Relaxed structures: BeAl2Te4

In BeAl2Te4, a fraction x of the Te atoms was replaced by Se. Every composition used one cell of 7 atoms with 4 of these sites, and the atoms and the lattice relaxed.

BeAl2Te4 (I-4), relaxed in r2SCAN+rVV10:
{"group": "I-4", "cell": {"a": 5.85, "c": 11.732}, "sites": [["Al", "2b", 0, 0, 0.5], ["Al", "2d", 0, 0.5, 0.75], ["Be", "2a", 0, 0, 0], ["Te", "8g", 0.2227, 0.2531, 0.1274]]}

BeAl2Te3Se (P1), relaxed in PBEsol:
7
Lattice="-2.8645 2.7988 5.7123 2.8098 -2.8603 5.7158 2.9043 2.9001 -5.743" pbc="T T T"
Te 4.282 1.294 -1.528
Al 2.802 2.925 -0.065
Be 0.099 5.614 -0.08
Te 1.23 1.461 1.448
Al 2.906 0.08 2.908
Se -1.456 1.521 4.304
Te 1.597 1.354 7.168

BeAl2Te3Se (P1), relaxed in r2SCAN+rVV10:
7
Lattice="-2.8792 2.8156 5.7446 2.8267 -2.875 5.7482 2.9192 2.9148 -5.7743" pbc="T T T"
Te 4.317 1.328 -1.523
Al 2.818 2.941 -0.066
Be 0.101 5.646 -0.079
Te 1.268 1.458 1.445
Al 2.923 0.081 2.926
Se -1.477 1.499 4.341
Te 1.577 1.377 7.196

BeAl2Te2Se2 (P1), relaxed in PBEsol:
7
Lattice="-2.8826 2.7614 5.6588 2.7406 -2.7688 5.5918 2.8807 2.767 -5.6625" pbc="T T T"
Te 4.2 1.185 -1.533
Al 2.692 2.747 -0.05
Se 1.26 1.384 1.355
Al 2.764 0.124 2.775
Se -1.481 1.527 4.266
Be -2.755 2.742 5.67
Te 1.499 1.332 7.092

BeAl2Te2Se2 (P1), relaxed in r2SCAN+rVV10:
7
Lattice="-2.8945 2.7773 5.6845 2.7558 -2.7833 5.6184 2.8927 2.7815 -5.6875" pbc="T T T"
Te 4.23 1.221 -1.528
Al 2.705 2.763 -0.048
Se 1.297 1.378 1.351
Al 2.779 0.126 2.79
Se -1.501 1.504 4.297
Be -2.766 2.759 5.695
Te 1.481 1.353 7.114

BeAl2TeSe3 (P1), relaxed in PBEsol:
7
Lattice="-2.7906 2.7209 5.4941 2.7116 -2.8073 5.4977 2.7421 2.7588 -5.5372" pbc="T T T"
Te 4.028 1.134 -1.502
Al 2.645 2.76 -0.007
Be -0.001 5.416 0.002
Se 1.223 1.344 1.366
Al 2.762 0.018 2.671
Se -1.404 1.496 4.159
Se 1.434 1.327 6.864

BeAl2TeSe3 (P1), relaxed in r2SCAN+rVV10:
7
Lattice="-2.8014 2.7341 5.5162 2.7244 -2.8171 5.5191 2.7533 2.769 -5.5576" pbc="T T T"
Te 4.058 1.167 -1.495
Al 2.656 2.772 -0.004
Be 0.001 5.44 0.003
Se 1.256 1.339 1.362
Al 2.776 0.02 2.681
Se -1.421 1.474 4.185
Se 1.414 1.346 6.881

BeAl2Se4 (I-4), relaxed in PBEsol:
{"group": "I-4", "cell": {"a": 5.334, "c": 10.751}, "sites": [["Al", "2b", 0, 0, 0.5], ["Al", "2d", 0, 0.5, 0.75], ["Be", "2a", 0, 0, 0], ["Se", "8g", 0.2219, 0.2522, 0.1269]]}

BeAl2Se4 (I-4), relaxed in r2SCAN+rVV10:
{"group": "I-4", "cell": {"a": 5.355, "c": 10.786}, "sites": [["Al", "2b", 0, 0, 0.5], ["Al", "2d", 0, 0.5, 0.75], ["Be", "2a", 0, 0, 0], ["Se", "8g", 0.227, 0.25, 0.1259]]}
